Relaxed structures from a DFT study of Bi on S's site in free-standing monolayer 1T-HfS2

They can include metastable forms and reference structures, such as a clean host or a free molecule. Learned potentials proposed many of the starting structures, and made any amorphous part.

A slab (BiHf36S71, charge +2, net moment 1 μB), relaxed in r2SCAN+rVV10:
108
Lattice="21.7999 0 0 -10.8999 18.8793 0 0 0 19" pbc="T T F"
S 1.822 0.996 7.6
S -0.059 4.211 7.614
S 19.997 1.057 7.742
S 3.802 4.257 7.666
S 10.899 16.647 7.738
S 18.036 4.255 7.773
S -1.88 7.366 7.811
S 1.853 7.379 7.755
S -0.004 10.511 7.839
S -7.259 16.692 7.766
S 5.475 1.095 7.851
S 16.329 1.079 7.904
S 5.527 7.361 7.897
S -3.668 10.483 7.897
S 3.675 10.506 7.873
S -5.457 13.601 7.889
S -1.819 13.643 7.887
S 5.476 13.634 7.911
S 9.095 13.6 7.922
S 12.715 13.553 7.892
S 1.831 13.654 7.892
S -3.619 16.791 7.878
S 0.009 16.807 7.922
S 3.64 16.798 7.912
S 7.278 16.762 7.864
S 9.098 1.087 7.966
S 12.713 1.08 7.977
S 7.312 4.213 7.962
S 10.896 4.203 8.035
S 14.511 4.205 7.998
S 9.107 7.327 8.019
S 12.707 7.323 8.033
S 16.31 7.335 7.956
S 10.907 10.45 7.99
S 14.516 10.448 7.963
S 7.307 10.479 7.952
Hf 1.897 3.227 8.743
Hf 19.835 3.245 8.969
Hf 10.917 18.742 8.965
Hf 0.008 6.335 9.127
Hf -7.254 18.794 9.075
Hf 3.649 6.343 9.223
Hf 1.823 9.466 9.244
Hf 7.272 18.87 9.244
Hf 5.511 3.194 9.28
Hf -3.648 6.351 9.341
Hf -1.806 9.458 9.271
Hf 5.456 9.456 9.346
Hf -3.621 12.58 9.326
Hf 0.007 12.597 9.308
Hf 3.638 12.597 9.327
Hf -5.427 15.701 9.288
Hf -1.808 15.731 9.328
Hf 1.821 15.733 9.349
Hf 5.451 15.733 9.328
Hf 9.07 15.69 9.32
Hf 12.731 15.657 9.25
Hf -3.629 18.865 9.327
Hf 16.303 3.139 9.394
Hf 7.281 6.323 9.438
Hf 9.092 9.439 9.443
Hf -5.455 9.45 9.388
Hf 7.266 12.575 9.372
Hf 10.902 12.556 9.393
Hf 14.543 12.563 9.365
Hf 0.003 18.871 9.389
Hf 3.635 18.868 9.361
Hf 9.101 3.138 9.469
Hf 12.706 3.146 9.454
Hf 10.904 6.294 9.495
Hf 14.529 6.296 9.463
Hf 12.719 9.428 9.455
S 1.786 5.128 10.471
S 3.331 2.071 10.567
S 18.338 2.133 10.643
S -1.727 5.139 10.582
S -9.096 17.865 10.561
S 9.201 17.918 10.62
S 5.361 5.221 10.742
S 0.02 8.331 10.651
S 3.597 8.358 10.709
S -1.799 11.52 10.741
S 1.815 11.512 10.73
S -7.272 14.711 10.736
S 10.925 14.722 10.748
S -5.539 17.852 10.666
S 5.522 17.853 10.749
S 7.171 2.088 10.792
S 14.579 2.076 10.845
S 16.418 5.232 10.816
S -3.577 8.381 10.775
S 7.229 8.401 10.848
S -5.426 11.547 10.801
S 5.438 11.54 10.789
S 9.08 11.558 10.841
S 12.732 11.56 10.839
S -3.646 14.692 10.753
S -0.002 14.676 10.766
S 3.65 14.688 10.773
S 7.289 14.715 10.78
S -1.851 17.822 10.787
S 1.834 17.821 10.805
S 10.896 2.07 10.879
S 9.051 5.238 10.896
S 12.734 5.23 10.907
S 10.898 8.402 10.902
S 14.566 8.399 10.873
Bi 0.754 1.991 11.4

A slab (BiHf36S71, net moment 1 μB), relaxed in r2SCAN+rVV10:
108
Lattice="21.7999 0 0 -10.8999 18.8793 0 0 0 19" pbc="T T F"
S 1.824 1.042 7.707
S 5.463 1.047 7.709
S 16.346 1.049 7.711
S 9.091 1.053 7.716
S 12.717 1.052 7.718
S 19.995 1.057 7.727
S -0.002 4.179 7.724
S 3.653 4.208 7.731
S 7.271 4.204 7.738
S 10.893 4.206 7.732
S 14.511 4.204 7.718
S 18.116 4.224 7.7
S -1.82 7.344 7.709
S 1.827 7.332 7.745
S 12.7 7.352 7.736
S 16.331 7.357 7.718
S -3.637 10.486 7.717
S 0.008 10.483 7.726
S 14.52 10.49 7.733
S -5.451 13.625 7.717
S -1.81 13.628 7.717
S 1.828 13.628 7.732
S 12.711 13.628 7.74
S -7.26 16.771 7.711
S -3.624 16.776 7.708
S 0.009 16.779 7.718
S 3.642 16.777 7.728
S 7.279 16.778 7.748
S 10.899 16.763 7.736
S 5.44 7.34 7.765
S 9.072 7.351 7.755
S 3.642 10.483 7.753
S 7.262 10.491 7.767
S 10.887 10.495 7.756
S 5.459 13.631 7.754
S 9.08 13.645 7.767
Hf 1.846 3.136 9.098
Hf 19.934 3.174 9.088
Hf -5.441 15.724 9.143
Hf -1.81 15.728 9.148
Hf -10.875 18.863 9.109
Hf -3.62 18.875 9.144
Hf 10.903 0.001 9.154
Hf 14.53 0.005 9.154
Hf 18.152 0.014 9.162
Hf 5.452 3.129 9.168
Hf 9.082 3.146 9.165
Hf 12.713 3.151 9.161
Hf 16.336 3.155 9.153
Hf -0.016 6.3 9.158
Hf 3.632 6.288 9.207
Hf 7.265 6.287 9.191
Hf 10.895 6.295 9.179
Hf 14.523 6.3 9.159
Hf 18.154 6.299 9.153
Hf -1.823 9.44 9.152
Hf 1.814 9.436 9.173
Hf 5.45 9.437 9.204
Hf 9.081 9.441 9.201
Hf 12.712 9.444 9.18
Hf 16.345 9.44 9.16
Hf -7.267 12.587 9.167
Hf -3.633 12.583 9.155
Hf 0.002 12.583 9.161
Hf 3.635 12.586 9.184
Hf 7.269 12.59 9.204
Hf 10.902 12.592 9.193
Hf -9.07 15.737 9.17
Hf 1.82 15.732 9.161
Hf 5.452 15.737 9.175
Hf 9.086 15.742 9.208
Hf -7.238 18.864 9.161
S 3.649 2.076 10.581
S 7.275 2.082 10.597
S 10.9 2.092 10.596
S 14.524 2.098 10.594
S 18.139 2.1 10.58
S 1.783 5.199 10.602
S 5.447 5.226 10.622
S 9.084 5.235 10.618
S 12.716 5.244 10.605
S 16.341 5.249 10.592
S -1.831 5.266 10.578
S -3.638 8.397 10.593
S -0.011 8.386 10.598
S 3.619 8.385 10.632
S 7.264 8.385 10.635
S 10.902 8.389 10.624
S 14.533 8.391 10.605
S -5.445 11.539 10.597
S -1.817 11.534 10.593
S 1.81 11.535 10.61
S 5.444 11.54 10.634
S 9.086 11.542 10.636
S 12.724 11.541 10.619
S -7.249 14.685 10.598
S -3.627 14.682 10.586
S 0 14.683 10.594
S 3.631 14.69 10.61
S 7.264 14.699 10.633
S 10.914 14.695 10.624
S -9.056 17.831 10.584
S -5.432 17.82 10.587
S -1.812 17.825 10.586
S 1.818 17.832 10.594
S 5.447 17.842 10.601
S 9.103 17.88 10.606
Bi -0.06 2.142 11.3

A slab (BiHf36S71, net moment 1 μB), relaxed in r2SCAN+rVV10:
108
Lattice="21.7999 0 0 -10.8999 18.8793 0 0 0 19" pbc="T T F"
S 19.984 1.049 7.719
S 1.796 1.06 7.724
S 5.448 1.061 7.729
S 9.082 1.057 7.741
S 12.714 1.059 7.744
S 16.345 1.059 7.74
S 0 4.199 7.714
S 3.671 4.218 7.713
S 7.274 4.193 7.743
S 18.158 4.201 7.747
S -1.828 7.345 7.733
S 9.097 7.336 7.742
S 1.82 7.355 7.702
S 5.467 7.351 7.72
S -3.643 10.489 7.737
S -0.006 10.496 7.717
S 3.638 10.493 7.711
S 7.279 10.48 7.724
S 10.911 10.476 7.739
S -5.456 13.633 7.735
S -1.825 13.639 7.727
S 1.812 13.64 7.718
S 5.449 13.631 7.711
S 9.083 13.613 7.717
S 12.723 13.625 7.735
S 10.899 16.734 7.709
S -7.275 16.778 7.723
S -3.639 16.787 7.728
S -0.006 16.79 7.729
S 3.626 16.787 7.72
S 7.258 16.775 7.703
S 10.908 4.195 7.756
S 14.545 4.192 7.767
S 12.728 7.333 7.76
S 16.356 7.334 7.762
S 14.536 10.48 7.75
Hf 3.632 -0.002 9.149
Hf 1.84 3.189 9.09
Hf 19.976 3.155 9.111
Hf 1.822 9.45 9.143
Hf 5.447 15.725 9.146
Hf 10.882 18.833 9.093
Hf 7.263 0.003 9.167
Hf 10.898 0.002 9.175
Hf 12.719 3.147 9.195
Hf 16.354 3.136 9.208
Hf 5.449 3.153 9.183
Hf 9.082 3.15 9.186
Hf -3.618 6.297 9.202
Hf 0.016 6.32 9.16
Hf 3.635 6.306 9.155
Hf 7.269 6.298 9.17
Hf 10.904 6.293 9.194
Hf 14.542 6.29 9.203
Hf -5.448 9.438 9.188
Hf -1.815 9.447 9.16
Hf 5.453 9.44 9.153
Hf 9.084 9.438 9.173
Hf 12.719 9.436 9.19
Hf -3.636 12.589 9.171
Hf -0.001 12.592 9.156
Hf 3.635 12.587 9.153
Hf 7.269 12.585 9.152
Hf 10.896 12.579 9.164
Hf 14.53 12.584 9.18
Hf -5.455 15.734 9.162
Hf -1.821 15.736 9.164
Hf 1.813 15.733 9.158
Hf 9.076 15.726 9.151
Hf 12.71 15.724 9.173
Hf 3.631 18.875 9.166
Hf 7.258 18.856 9.161
S 3.607 2.097 10.59
S 7.259 2.095 10.616
S 10.898 2.093 10.622
S 14.538 2.083 10.627
S 18.206 2.079 10.602
S -1.784 5.231 10.597
S 9.079 5.247 10.621
S 12.719 5.241 10.634
S 16.365 5.239 10.636
S 1.822 5.283 10.574
S 5.446 5.256 10.604
S -3.618 8.398 10.621
S 0.009 8.406 10.593
S 3.634 8.407 10.588
S 7.263 8.395 10.605
S 10.898 8.393 10.623
S 14.539 8.393 10.631
S -5.446 11.541 10.616
S -1.813 11.543 10.6
S 1.817 11.541 10.588
S 5.447 11.54 10.589
S 9.079 11.538 10.603
S 12.713 11.539 10.615
S -7.267 14.688 10.609
S -3.637 14.69 10.602
S -0.002 14.686 10.597
S 3.632 14.683 10.589
S 7.256 14.675 10.588
S 10.891 14.679 10.599
S -9.09 17.842 10.587
S -5.462 17.835 10.597
S -1.824 17.83 10.605
S 1.815 17.825 10.604
S 5.446 17.817 10.596
S 9.055 17.801 10.576
Bi 0.073 2.046 11.298

A slab (BiHf36S71, net moment 3 μB), relaxed in r2SCAN+rVV10:
108
Lattice="21.7999 0 0 -10.8999 18.8793 0 0 0 19" pbc="T T F"
S 1.821 1.046 7.672
S 19.976 1.046 7.672
S -0.002 4.203 7.671
S 3.701 4.236 7.691
S 18.096 4.236 7.692
S 10.899 16.704 7.693
S 5.469 1.063 7.752
S 9.089 1.063 7.796
S 12.708 1.063 7.796
S 16.329 1.064 7.753
S 7.282 4.209 7.805
S 10.899 4.208 7.817
S 14.516 4.21 7.806
S 5.468 7.35 7.805
S 9.088 7.346 7.837
S 12.71 7.346 7.837
S 16.329 7.35 7.806
S -1.841 7.353 7.752
S 1.837 7.354 7.752
S -3.65 10.489 7.797
S -0.002 10.493 7.771
S 3.647 10.489 7.796
S 7.276 10.483 7.818
S 10.899 10.483 7.837
S 14.522 10.484 7.818
S -5.459 13.623 7.797
S -1.822 13.633 7.79
S 1.819 13.634 7.789
S 5.457 13.624 7.797
S 9.086 13.616 7.807
S 12.712 13.616 7.807
S -7.27 16.758 7.753
S -3.632 16.781 7.771
S -0.001 16.787 7.789
S 3.629 16.781 7.771
S 7.267 16.758 7.753
Hf 1.894 3.194 8.983
Hf 19.903 3.193 8.984
Hf 10.899 18.79 8.985
Hf -0.001 6.313 9.143
Hf -7.252 18.871 9.144
Hf 7.25 18.872 9.144
Hf 10.899 0 9.232
Hf 5.474 3.145 9.217
Hf 16.322 3.146 9.219
Hf -3.645 6.317 9.22
Hf 3.645 6.318 9.219
Hf -1.818 9.448 9.208
Hf 1.815 9.448 9.207
Hf -3.633 12.588 9.233
Hf -0.001 12.589 9.222
Hf 3.63 12.588 9.232
Hf -9.07 15.712 9.219
Hf -5.445 15.73 9.209
Hf -1.816 15.733 9.221
Hf 1.814 15.733 9.222
Hf 5.442 15.73 9.208
Hf 9.067 15.713 9.22
Hf -3.628 18.876 9.208
Hf 3.626 18.877 9.208
Hf 9.088 3.149 9.251
Hf 12.709 3.149 9.252
Hf 7.273 6.298 9.263
Hf 10.899 6.297 9.28
Hf 14.525 6.298 9.264
Hf 5.454 9.446 9.252
Hf 9.085 9.439 9.28
Hf 12.713 9.44 9.28
Hf 16.344 9.445 9.252
Hf -7.266 12.581 9.253
Hf 7.263 12.581 9.252
Hf 10.898 12.579 9.264
S 3.561 2.106 10.566
S 18.237 2.105 10.567
S -1.788 5.18 10.566
S 1.786 5.18 10.565
S -0.001 8.359 10.626
S -5.48 17.848 10.626
S 5.477 17.848 10.626
S -9.126 17.89 10.567
S 9.123 17.89 10.568
S 7.244 2.09 10.672
S 10.898 2.089 10.684
S 14.553 2.089 10.673
S 5.425 5.232 10.662
S 9.074 5.236 10.703
S 12.723 5.236 10.703
S 16.372 5.231 10.664
S -3.615 8.378 10.673
S 3.613 8.378 10.672
S 7.253 8.39 10.703
S 10.898 8.392 10.725
S 14.544 8.39 10.704
S -5.442 11.543 10.685
S -1.814 11.53 10.659
S 1.811 11.53 10.659
S 5.44 11.543 10.684
S 9.077 11.55 10.704
S 12.719 11.55 10.704
S -7.27 14.708 10.674
S -3.64 14.693 10.659
S -0.001 14.685 10.665
S 3.637 14.692 10.659
S 7.268 14.708 10.674
S 10.899 14.712 10.664
S -1.828 17.832 10.659
S 1.825 17.832 10.659
Bi -0.001 2.099 11.329

A slab (BiHf36S71, charge +1, net moment 2 μB), relaxed in r2SCAN+rVV10:
108
Lattice="21.7999 0 0 -10.8999 18.8793 0 0 0 19" pbc="T T F"
S 1.818 1.049 7.665
S 19.983 1.05 7.669
S 0 4.197 7.669
S 3.71 4.239 7.712
S 18.092 4.24 7.714
S 10.902 16.694 7.709
S 5.471 1.067 7.755
S 9.091 1.069 7.803
S 12.711 1.069 7.804
S 16.331 1.069 7.757
S 7.286 4.212 7.827
S 14.516 4.213 7.828
S 1.844 7.35 7.757
S 5.474 7.348 7.827
S 16.326 7.349 7.829
S -1.843 7.35 7.759
S -3.654 10.484 7.805
S 0 10.489 7.774
S 3.655 10.484 7.804
S 7.284 10.478 7.85
S -5.463 13.617 7.803
S -1.823 13.631 7.784
S 1.824 13.631 7.784
S 5.465 13.619 7.803
S 9.09 13.61 7.825
S 12.712 13.609 7.824
S -7.271 16.755 7.754
S -3.631 16.781 7.773
S 0.001 16.789 7.784
S 3.633 16.782 7.773
S 7.273 16.755 7.755
S 10.901 4.214 7.851
S 9.093 7.346 7.872
S 12.709 7.346 7.873
S 10.901 10.477 7.871
S 14.518 10.478 7.85
Hf 1.891 3.19 8.976
Hf 19.905 3.191 8.982
Hf 10.904 18.792 8.978
Hf 0.003 6.315 9.143
Hf -7.245 18.868 9.141
Hf 7.251 18.87 9.14
Hf 5.477 3.141 9.231
Hf 16.321 3.145 9.232
Hf -3.644 6.318 9.233
Hf 3.648 6.318 9.234
Hf -1.816 9.449 9.209
Hf 1.817 9.45 9.207
Hf -3.63 12.587 9.234
Hf 0.001 12.59 9.214
Hf 3.632 12.587 9.233
Hf -9.067 15.709 9.226
Hf -5.439 15.727 9.205
Hf -1.812 15.73 9.213
Hf 1.815 15.73 9.213
Hf 5.442 15.728 9.206
Hf 9.069 15.712 9.229
Hf -3.622 18.873 9.208
Hf 0.002 18.877 9.233
Hf 3.626 18.873 9.209
Hf 9.09 3.147 9.271
Hf 12.709 3.147 9.273
Hf 7.275 6.296 9.292
Hf 10.9 6.295 9.318
Hf 14.526 6.298 9.295
Hf -5.454 9.445 9.273
Hf 5.456 9.446 9.272
Hf 9.086 9.438 9.316
Hf 12.715 9.439 9.317
Hf -7.263 12.579 9.272
Hf 7.265 12.581 9.27
Hf 10.9 12.578 9.29
S 3.558 2.099 10.564
S 18.244 2.101 10.566
S -1.781 5.176 10.567
S 1.781 5.175 10.566
S 0.001 8.36 10.625
S -5.476 17.845 10.623
S 5.478 17.846 10.623
S -9.123 17.895 10.563
S 9.126 17.894 10.563
S 7.245 2.08 10.675
S 10.9 2.08 10.698
S 14.555 2.08 10.676
S 5.42 5.226 10.68
S 9.074 5.229 10.731
S 12.727 5.229 10.732
S 16.381 5.226 10.681
S -3.607 8.381 10.677
S 3.609 8.38 10.676
S 7.25 8.389 10.731
S 14.552 8.39 10.732
S -5.435 11.546 10.698
S -1.808 11.531 10.657
S 1.81 11.531 10.656
S 5.437 11.546 10.697
S 9.077 11.553 10.73
S 12.725 11.554 10.73
S -7.263 14.712 10.673
S -3.634 14.694 10.655
S 0.001 14.684 10.652
S 3.636 14.694 10.655
S 7.265 14.711 10.673
S 10.901 14.72 10.676
S -1.825 17.827 10.656
S 1.827 17.827 10.656
S 10.901 8.391 10.755
Bi 0.008 2.097 11.335

A slab (BiHf36S71, charge +1), relaxed in r2SCAN+rVV10:
108
Lattice="21.7999 0 0 -10.8999 18.8793 0 0 0 19" pbc="T T F"
S 19.925 1.087 7.649
S 1.859 1.088 7.679
S 10.946 16.645 7.742
S 7.237 16.729 7.733
S 5.513 1.067 7.782
S 16.293 1.084 7.798
S 0.018 4.173 7.818
S 3.727 4.25 7.79
S 18.099 4.26 7.824
S 5.442 13.585 7.844
S 3.595 16.766 7.817
S 9.098 1.059 7.873
S 12.694 1.075 7.868
S 7.35 4.237 7.855
S 10.939 4.234 7.924
S 14.535 4.237 7.935
S -1.842 7.337 7.949
S 1.825 7.339 7.875
S 5.481 7.357 7.888
S 9.133 7.368 7.944
S -0.022 10.472 7.933
S 3.633 10.464 7.895
S 7.297 10.461 7.919
S 1.789 13.606 7.888
S 9.112 13.562 7.885
S -7.302 16.753 7.926
S -3.65 16.76 7.912
S -0.027 16.771 7.885
S 12.748 7.376 8.012
S 16.357 7.36 8.016
S -3.659 10.482 8.014
S 10.942 10.497 8.007
S -5.48 13.617 8.017
S -1.849 13.612 7.95
S 12.734 13.639 8.018
S 14.54 10.511 8.061
Hf 10.845 18.821 8.859
Hf 1.909 3.172 9.122
Hf 19.865 3.181 9.062
Hf 7.225 18.832 9.15
Hf 3.698 0.06 9.159
Hf 5.488 3.176 9.231
Hf 5.424 15.707 9.22
Hf 9.042 15.723 9.216
Hf 3.618 18.861 9.244
Hf 7.297 0.014 9.308
Hf 10.906 0 9.314
Hf 16.307 3.119 9.327
Hf 9.09 3.154 9.324
Hf 0.032 6.283 9.298
Hf 3.672 6.304 9.312
Hf 7.298 6.304 9.335
Hf 1.824 9.429 9.337
Hf 5.462 9.44 9.341
Hf 3.625 12.571 9.313
Hf 7.26 12.582 9.313
Hf 1.802 15.721 9.296
Hf 12.704 3.146 9.351
Hf -3.636 6.314 9.426
Hf 10.916 6.297 9.408
Hf 14.537 6.289 9.445
Hf -1.804 9.436 9.396
Hf 9.09 9.44 9.404
Hf -3.631 12.594 9.434
Hf -0.002 12.58 9.364
Hf 10.88 12.582 9.437
Hf -1.82 15.732 9.35
Hf 12.689 15.712 9.377
Hf -5.448 15.757 9.383
Hf -5.452 9.448 9.483
Hf 12.719 9.444 9.488
Hf -7.261 12.595 9.511
S 9.081 17.862 10.509
S 18.254 2.047 10.611
S 3.714 2.095 10.631
S 5.473 17.823 10.642
S 7.274 2.108 10.727
S 14.556 2.05 10.749
S -1.754 5.073 10.707
S 1.83 5.171 10.685
S 5.464 5.225 10.732
S 3.648 14.693 10.712
S 7.252 14.716 10.687
S 1.834 17.825 10.724
S -5.49 17.906 10.72
S -9.239 18.176 10.661
S 10.91 2.083 10.769
S 9.079 5.232 10.794
S 12.72 5.212 10.84
S 16.38 5.182 10.82
S 0.028 8.333 10.781
S 3.64 8.368 10.768
S 7.258 8.384 10.8
S -1.794 11.529 10.836
S 1.829 11.523 10.774
S 5.444 11.544 10.76
S 9.045 11.561 10.825
S -3.635 14.722 10.828
S 0.011 14.692 10.775
S 10.841 14.767 10.776
S -1.82 17.848 10.761
S -3.593 8.356 10.875
S 10.884 8.383 10.871
S 14.544 8.374 10.908
S -5.433 11.552 10.916
S 12.691 11.564 10.909
S -7.306 14.779 10.858
Bi 0.367 1.681 11.351

A slab (BiHf36S71, charge +1, net moment 2 μB), relaxed in HSE06:
108
Lattice="21.8967 0 0 -10.9484 18.9631 0 0 0 19" pbc="T T F"
S 1.822 1.054 7.651
S 5.493 1.068 7.727
S 16.405 1.069 7.729
S 20.075 1.055 7.653
S -0.001 4.211 7.652
S 3.72 4.254 7.682
S 18.178 4.254 7.685
S -1.848 7.383 7.728
S 1.847 7.383 7.726
S 0 10.538 7.746
S -7.303 16.831 7.728
S 7.304 16.833 7.728
S 10.949 16.775 7.684
S -3.646 16.854 7.746
S 3.647 16.854 7.745
S 9.13 1.068 7.767
S 12.767 1.068 7.767
S 7.315 4.226 7.78
S 10.949 4.227 7.797
S 14.584 4.226 7.782
S 5.494 7.381 7.779
S 9.131 7.377 7.811
S 12.768 7.377 7.811
S 16.405 7.381 7.781
S -3.665 10.533 7.767
S 3.666 10.533 7.765
S 7.311 10.528 7.795
S 10.949 10.528 7.81
S 14.587 10.528 7.796
S -5.483 13.682 7.767
S -1.828 13.693 7.758
S 1.829 13.693 7.757
S 5.484 13.682 7.765
S 9.128 13.676 7.78
S 12.77 13.676 7.78
S 0 16.86 7.758
Hf 1.903 3.206 8.96
Hf 19.993 3.206 8.963
Hf 10.949 18.873 8.963
Hf 0.001 6.342 9.115
Hf -7.28 18.952 9.115
Hf 7.282 18.953 9.117
Hf 5.504 3.157 9.191
Hf 9.132 3.162 9.22
Hf 12.765 3.162 9.221
Hf 16.391 3.158 9.194
Hf -3.662 6.349 9.194
Hf 3.664 6.349 9.19
Hf 7.308 6.325 9.234
Hf 10.949 6.324 9.25
Hf 14.59 6.326 9.236
Hf -5.48 9.488 9.22
Hf -1.824 9.492 9.173
Hf 1.825 9.492 9.172
Hf 5.481 9.488 9.219
Hf 9.126 9.48 9.248
Hf 12.771 9.48 9.249
Hf -7.296 12.634 9.22
Hf -3.647 12.643 9.197
Hf 0.001 12.646 9.186
Hf 3.648 12.643 9.195
Hf 7.297 12.634 9.218
Hf 10.949 12.632 9.234
Hf -9.106 15.776 9.192
Hf -5.465 15.797 9.173
Hf -1.821 15.8 9.186
Hf 1.822 15.8 9.185
Hf 5.466 15.798 9.172
Hf 9.107 15.777 9.192
Hf -3.64 18.957 9.173
Hf 0.001 18.961 9.196
Hf 3.642 18.957 9.173
S 3.581 2.112 10.532
S 18.317 2.112 10.535
S -1.794 5.206 10.534
S 1.796 5.205 10.532
S -9.162 17.966 10.534
S 9.163 17.965 10.534
S 7.282 2.095 10.629
S 10.949 2.096 10.647
S 14.615 2.094 10.631
S 5.451 5.254 10.629
S 16.446 5.254 10.632
S -3.63 8.42 10.631
S 0.001 8.399 10.587
S 3.631 8.419 10.628
S -5.465 11.593 10.647
S -1.819 11.581 10.62
S 1.821 11.58 10.618
S 5.466 11.593 10.645
S 0.001 14.749 10.62
S -7.297 14.769 10.63
S -3.653 14.757 10.62
S 3.654 14.757 10.618
S 7.297 14.769 10.629
S 10.949 14.774 10.63
S -5.499 17.924 10.588
S -1.834 17.909 10.619
S 1.834 17.909 10.619
S 5.5 17.923 10.588
S 9.117 5.258 10.668
S 12.78 5.258 10.669
S 7.288 8.427 10.667
S 10.949 8.428 10.683
S 14.609 8.428 10.668
S 9.119 11.599 10.667
S 12.778 11.599 10.667
Bi 0.003 2.106 11.349

A slab (BiHf36S71, net moment 1 μB), relaxed in HSE06:
108
Lattice="21.8967 0 0 -10.9484 18.9631 0 0 0 19" pbc="T T F"
S 1.829 1.051 7.714
S 5.48 1.055 7.696
S 9.13 1.057 7.686
S 12.777 1.053 7.69
S 16.425 1.051 7.703
S 20.086 1.066 7.74
S -0.004 4.197 7.744
S 3.661 4.23 7.739
S 7.296 4.227 7.72
S 10.939 4.226 7.699
S 14.58 4.221 7.691
S 18.204 4.241 7.699
S -1.821 7.374 7.714
S 9.105 7.387 7.736
S 12.756 7.386 7.704
S 16.41 7.389 7.698
S -3.646 10.531 7.703
S 0.013 10.526 7.731
S 10.93 10.546 7.737
S 14.586 10.538 7.706
S -5.474 13.686 7.694
S -1.813 13.684 7.702
S 1.84 13.684 7.731
S 12.763 13.692 7.724
S -3.64 16.849 7.684
S 0.014 16.848 7.696
S 3.662 16.847 7.72
S 10.943 16.844 7.739
S -7.297 16.85 7.699
S 1.833 7.363 7.763
S 5.455 7.375 7.771
S 3.656 10.528 7.765
S 7.287 10.541 7.768
S 5.482 13.69 7.76
S 9.115 13.71 7.766
S 7.313 16.854 7.753
Hf 10.952 0.001 9.121
Hf 14.593 0.005 9.134
Hf 1.854 3.148 9.112
Hf 9.122 3.161 9.13
Hf 12.769 3.165 9.124
Hf 16.407 3.169 9.135
Hf 20.02 3.188 9.109
Hf 10.943 6.322 9.143
Hf 14.586 6.328 9.125
Hf 18.234 6.328 9.143
Hf -1.831 9.482 9.147
Hf 12.769 9.486 9.147
Hf 16.417 9.482 9.133
Hf -7.299 12.643 9.139
Hf -3.648 12.639 9.132
Hf -5.465 15.794 9.117
Hf -1.817 15.798 9.121
Hf 1.828 15.802 9.147
Hf -10.923 18.95 9.118
Hf -3.636 18.959 9.113
Hf 18.232 0.015 9.163
Hf 5.478 3.144 9.154
Hf -0.017 6.326 9.171
Hf 3.647 6.315 9.219
Hf 7.297 6.316 9.176
Hf 1.821 9.478 9.183
Hf 5.473 9.479 9.208
Hf 9.121 9.483 9.184
Hf 0.002 12.64 9.153
Hf 3.65 12.642 9.189
Hf 7.301 12.646 9.204
Hf 10.95 12.648 9.176
Hf -9.11 15.808 9.156
Hf 5.476 15.808 9.173
Hf 9.126 15.813 9.209
Hf -7.271 18.949 9.151
S 3.677 2.083 10.573
S 7.315 2.089 10.566
S 10.948 2.103 10.556
S 14.581 2.111 10.563
S 18.203 2.114 10.575
S 1.791 5.219 10.611
S 5.48 5.245 10.612
S -1.852 5.296 10.581
S 9.13 5.256 10.584
S 12.77 5.267 10.564
S 16.403 5.275 10.567
S -3.662 8.438 10.575
S -0.017 8.427 10.602
S 3.637 8.423 10.637
S 7.304 8.419 10.622
S 10.955 8.423 10.591
S 14.595 8.428 10.569
S -5.472 11.591 10.566
S -1.831 11.589 10.577
S 1.814 11.59 10.609
S 5.47 11.593 10.634
S 9.132 11.59 10.621
S 12.784 11.589 10.588
S -7.277 14.747 10.571
S -3.643 14.749 10.556
S -0.004 14.754 10.574
S 3.643 14.76 10.603
S 7.296 14.765 10.629
S 10.967 14.757 10.61
S -9.09 17.903 10.575
S -5.449 17.897 10.56
S -1.819 17.906 10.551
S 1.822 17.916 10.566
S 5.464 17.925 10.59
S 9.142 17.961 10.605
Bi -0.063 2.149 11.316
